Relaxed crystal structures

Ni6GeP2 (P-62m), relaxed in r2SCAN:
{"group": "P-62m", "cell": {"a": 5.9, "c": 3.368}, "sites": [["Ni", "3f", 0.2724, 0, 0], ["Ni", "3g", 0.5942, 0, 0.5], ["P", "2c", "1/3", "2/3", 0], ["Ge", "1b", 0, 0, 0.5]]}

Ni3Pt3GeSi2 (P-62m), relaxed in r2SCAN:
{"group": "P-62m", "cell": {"a": 6.282, "c": 3.399}, "sites": [["Ni", "3f", 0.2707, 0, 0], ["Pt", "3g", 0.6041, 0, 0.5], ["Si", "2c", "1/3", "2/3", 0], ["Ge", "1b", 0, 0, 0.5]]}

Ni6GeSi2 (P-62m), relaxed in r2SCAN:
{"group": "P-62m", "cell": {"a": 6.424, "c": 2.78}, "sites": [["Ni", "3f", 0.2958, 0, 0], ["Ni", "3g", 0.6219, 0, 0.5], ["Si", "2c", "1/3", "2/3", 0], ["Ge", "1b", 0, 0, 0.5]]}

Ni6GeAs2 (P-62m), relaxed in r2SCAN:
{"group": "P-62m", "cell": {"a": 6.081, "c": 3.409}, "sites": [["Ni", "3f", 0.2614, 0, 0], ["Ni", "3g", 0.6014, 0, 0.5], ["As", "2c", "1/3", "2/3", 0], ["Ge", "1b", 0, 0, 0.5]]}

Ni2GeSi (Pmn21), relaxed in LDA:
{"group": "Pmn2_1", "cell": {"a": 3.339, "b": 5.206, "c": 5.58}, "sites": [["Ni", "2a", 0, 0.7694, 0.189], ["Ni", "2a", 0, 0.2464, 0.3133], ["Si", "2a", 0, 0.9348, 0.5882], ["Ge", "2a", 0, 0.4363, 0.9158]]}

Ni4Al3Ge (Im-3m), relaxed in LDA:
{"group": "Im-3m", "cell": {"a": 5.672}, "sites": [["Ni", "8c", 0.25, 0.25, 0.25], ["Al", "6b", 0, 0.5, 0.5], ["Ge", "2a", 0, 0, 0]]}

Ni2GeAs (P-6m2), relaxed in LDA:
{"group": "P-6m2", "cell": {"a": 3.558, "c": 4.852}, "sites": [["Ni", "2g", 0, 0, 0.2512], ["Ge", "1c", "1/3", "2/3", 0], ["As", "1f", "2/3", "1/3", 0.5]]}

Co3Ni3GeP2 (P-62m), relaxed in LDA:
{"group": "P-62m", "cell": {"a": 5.721, "c": 3.383}, "sites": [["Co", "3f", 0.2719, 0, 0], ["Ni", "3g", 0.5931, 0, 0.5], ["P", "2c", "1/3", "2/3", 0], ["Ge", "1b", 0, 0, 0.5]]}

Ni9Cu3Ge4Si2 (P-62m), relaxed in r2SCAN:
{"group": "P-62m", "cell": {"a": 6.598, "c": 5.518}, "sites": [["Cu", "3f", 0.2832, 0, 0], ["Ni", "3g", 0.2924, 0, 0.5], ["Ni", "6i", 0.6357, 0, 0.2478], ["Ge", "2c", "1/3", "2/3", 0], ["Ge", "2d", "1/3", "2/3", 0.5], ["Si", "2e", 0, 0, 0.2709]]}

Ni3Cu3Ge2Si (P-62m), relaxed in r2SCAN:
{"group": "P-62m", "cell": {"a": 6.753, "c": 2.695}, "sites": [["Ni", "3g", 0.6386, 0, 0.5], ["Cu", "3f", 0.2936, 0, 0], ["Ge", "2c", "1/3", "2/3", 0], ["Si", "1b", 0, 0, 0.5]]}

Ni9Cu3Ge4P2 (P-62m), relaxed in r2SCAN:
{"group": "P-62m", "cell": {"a": 6.54, "c": 5.629}, "sites": [["Cu", "3f", 0.2778, 0, 0], ["Ni", "3g", 0.2851, 0, 0.5], ["Ni", "6i", 0.6345, 0, 0.2478], ["Ge", "2c", "1/3", "2/3", 0], ["Ge", "2d", "1/3", "2/3", 0.5], ["P", "2e", 0, 0, 0.2747]]}

Ni6GeP2 (P-62c), relaxed in LDA:
{"group": "P-62c", "cell": {"a": 5.861, "c": 6.504}, "sites": [["Ni", "6h", 0.2636, 0.0169, 0.25], ["Ni", "6g", 0.606, 0, 0], ["Ge", "2c", "1/3", "2/3", 0.25], ["P", "2d", "2/3", "1/3", 0.25], ["P", "2a", 0, 0, 0]]}

Ni6GeAsP (P-62c), relaxed in r2SCAN:
{"group": "P-62c", "cell": {"a": 6.027, "c": 6.645}, "sites": [["Ni", "6h", 0.2507, 0.0034, 0.25], ["Ni", "6g", 0.6128, 0, 0], ["Ge", "2c", "1/3", "2/3", 0.25], ["As", "2d", "2/3", "1/3", 0.25], ["P", "2a", 0, 0, 0]]}

Ni12Ge2As2P2H (P1), no spin, relaxed in r2SCAN:
{"group": "P1", "cell": {"a": 6.059, "b": 6.073, "c": 6.655, "alpha": 89.48, "beta": 90.82, "gamma": 119.78}, "sites": [["Ni", "1a", 0.2507, 0.0034, 0.25], ["Ni", "1a", 1.0076, 0.2519, 0.2382], ["Ni", "1a", 0.7563, 0.7488, 0.2725], ["Ni", "1a", 0.0154, 0.2567, 0.7751], ["Ni", "1a", 0.2484, 0.9983, 0.7686], ["Ni", "1a", 0.7552, 0.7506, 0.74], ["Ni", "1a", 0.5996, -0.0323, 0.0045], ["Ni", "1a", -0.0032, 0.6063, 0.009], ["Ni", "1a", 0.4199, 0.4135, 0.0067], ["Ni", "1a", 0.6421, 0.0302, 0.5059], ["Ni", "1a", -0.0011, 0.602, 0.5064], ["Ni", "1a", 0.3933, 0.3781, 0.5059], ["Ge", "1a", 0.3445, 0.6769, 0.2735], ["Ge", "1a", 0.6696, 0.3294, 0.7608], ["As", "1a", 0.6683, 0.3305, 0.2543], ["As", "1a", 0.3466, 0.678, 0.7351], ["P", "1a", -0.0208, -0.0329, 0.0069], ["P", "1a", 0.0162, 0.0125, 0.5074], ["H", "1a", 0.106, 0.4022, 0.0137]]}

Ni6GeP2 (P-62c), relaxed in r2SCAN:
{"group": "P-62c", "cell": {"a": 5.916, "c": 6.642}, "sites": [["Ni", "6h", 0.2629, 0.0174, 0.25], ["Ni", "6g", 0.6056, 0, 0], ["Ge", "2c", "1/3", "2/3", 0.25], ["P", "2d", "2/3", "1/3", 0.25], ["P", "2a", 0, 0, 0]]}
